Relaxed crystal structures

HfGe2N4 (P63/mmc), relaxed in r2SCAN:
{"group": "P6_3/mmc", "cell": {"a": 3.122, "c": 21.054}, "sites": [["Hf", "2c", "1/3", "2/3", 0.25], ["Ge", "4e", 0, 0, 0.104], ["N", "4e", 0, 0, 0.1922], ["N", "4f", "1/3", "2/3", 0.0778]]}

HfGe2N4 (R-3m), relaxed in r2SCAN:
{"group": "R-3m", "cell": {"a": 3.156, "c": 29.501}, "sites": [["Hf", "3a", 0, 0, 0], ["Ge", "6c", 0, 0, 0.2315], ["N", "6c", 0, 0, 0.2942], ["N", "6c", 0, 0, 0.1199]]}

HfGe2N4 (Pnma), relaxed in r2SCAN:
{"group": "Pnma", "cell": {"a": 10.166, "b": 3.158, "c": 10.396}, "sites": [["Hf", "4c", 0.9701, 0.25, 0.1405], ["Ge", "4c", 0.2738, 0.75, 0.1138], ["Ge", "4c", 0.3448, 0.25, 0.8662], ["N", "4c", 0.0935, 0.75, 0.0699], ["N", "4c", 0.1745, 0.25, 0.7889], ["N", "4c", 0.0833, 0.25, 0.3077], ["N", "4c", 0.3361, 0.25, 0.041]]}

HfGe2N4 (Pbam), relaxed in r2SCAN:
{"group": "Pbam", "cell": {"a": 10.395, "b": 15.574, "c": 3.155}, "sites": [["Hf", "2a", 0, 0, 0], ["Hf", "4h", 0.9395, 0.1838, 0.5], ["Ge", "4g", 0.241, 0.1583, 0], ["Ge", "4h", 0.2933, 0.9898, 0.5], ["Ge", "4g", 0.372, 0.8303, 0], ["N", "4g", 0.0625, 0.1364, 0], ["N", "4h", 0.1237, 0.9534, 0.5], ["N", "4g", 0.2058, 0.7744, 0], ["N", "4h", 0.055, 0.2939, 0.5], ["N", "4h", 0.3019, 0.1075, 0.5], ["N", "4g", 0.3644, 0.948, 0]]}

HfGe2N4 (Pnma), relaxed in r2SCAN:
{"group": "Pnma", "cell": {"a": 10.477, "b": 3.154, "c": 20.834}, "sites": [["Hf", "4c", 0.97, 0.25, 0.0671], ["Hf", "4c", 0.9118, 0.75, 0.2032], ["Ge", "4c", 0.2129, 0.25, 0.1804], ["Ge", "4c", 0.2657, 0.75, 0.0535], ["Ge", "4c", 0.3209, 0.25, 0.9301], ["Ge", "4c", 0.3971, 0.75, 0.8105], ["N", "4c", 0.0346, 0.25, 0.1677], ["N", "4c", 0.0945, 0.75, 0.0326], ["N", "4c", 0.1538, 0.25, 0.8995], ["N", "4c", 0.2332, 0.75, 0.767], ["N", "4c", 0.0289, 0.75, 0.2845], ["N", "4c", 0.2749, 0.75, 0.142], ["N", "4c", 0.334, 0.25, 0.0188], ["N", "4c", 0.3915, 0.75, 0.8988]]}

HfGe2N4 (P2/m), relaxed in r2SCAN:
{"group": "P2/m", "cell": {"a": 10.347, "b": 3.147, "c": 8.749, "beta": 116.43}, "sites": [["Hf", "1a", 0, 0, 0], ["Hf", "2n", 0.178, 0.5, 0.8142], ["Ge", "2m", 0.1491, 0, 0.4479], ["Ge", "2n", 0.3089, 0.5, 0.2769], ["Ge", "2m", 0.4962, 0, 0.1495], ["N", "2n", 0.8316, 0.5, 0.4318], ["N", "2m", 0.9773, 0, 0.2437], ["N", "2n", 0.1578, 0.5, 0.0601], ["N", "2m", 0.3534, 0, 0.9129], ["N", "2m", 0.2989, 0, 0.3834], ["N", "2n", 0.4774, 0.5, 0.2512]]}

HfGe2N4 (C2/m), relaxed in r2SCAN:
{"group": "C2/m", "cell": {"a": 22.17, "b": 3.148, "c": 10.222, "beta": 106.06}, "sites": [["Hf", "4i", 0.3161, 0, 0.0671], ["Hf", "4i", 0.9514, 0, 0.1963], ["Ge", "4i", 0.4421, 0, 0.5132], ["Ge", "4i", 0.8239, 0, 0.3677], ["Ge", "4i", 0.2016, 0, 0.2443], ["Ge", "4i", 0.5774, 0, 0.1253], ["N", "4i", 0.4787, 0, 0.3617], ["N", "4i", 0.8513, 0, 0.2129], ["N", "4i", 0.2191, 0, 0.0781], ["N", "4i", 0.5852, 0, 0.946], ["N", "4i", 0.9603, 0, 0.8427], ["N", "4i", 0.8967, 0, 0.5107], ["N", "4i", 0.279, 0, 0.3753], ["N", "4i", 0.6577, 0, 0.2501]]}

TiGe2N4 (P-3m1), relaxed in r2SCAN:
{"group": "P-3m1", "cell": {"a": 3.05, "c": 9.954}, "sites": [["Ti", "1a", 0, 0, 0], ["Ge", "2d", "1/3", "2/3", 0.2952], ["N", "2d", "1/3", "2/3", 0.1086], ["N", "2d", "2/3", "1/3", 0.3534]]}

HfGe2N4 (C2/m), relaxed in r2SCAN:
{"group": "C2/m", "cell": {"a": 13.367, "b": 3.144, "c": 9.972, "beta": 127.22}, "sites": [["Hf", "4i", 0.8898, 0, 0.1374], ["Ge", "4i", 0.3862, 0, 0.4611], ["Ge", "4i", 0.6445, 0, 0.1957], ["N", "4i", 0.4524, 0, 0.3345], ["N", "4i", 0.7981, 0, 0.4103], ["N", "4i", 0.684, 0, 0.0449], ["N", "4i", 0.9332, 0, 0.8139]]}

HfGe2N4 (Pnma), relaxed in r2SCAN:
{"group": "Pnma", "cell": {"a": 8.146, "b": 3.148, "c": 14.273}, "sites": [["Hf", "4c", 0.0045, 0.25, 0.2226], ["Ge", "4c", 0.2075, 0.25, 0.5825], ["Ge", "4c", 0.3211, 0.25, 0.8851], ["N", "4c", 0.0327, 0.25, 0.6657], ["N", "4c", 0.2608, 0.25, 0.3314], ["N", "4c", 0.3071, 0.25, 0.012], ["N", "4c", 0.3908, 0.25, 0.6534]]}
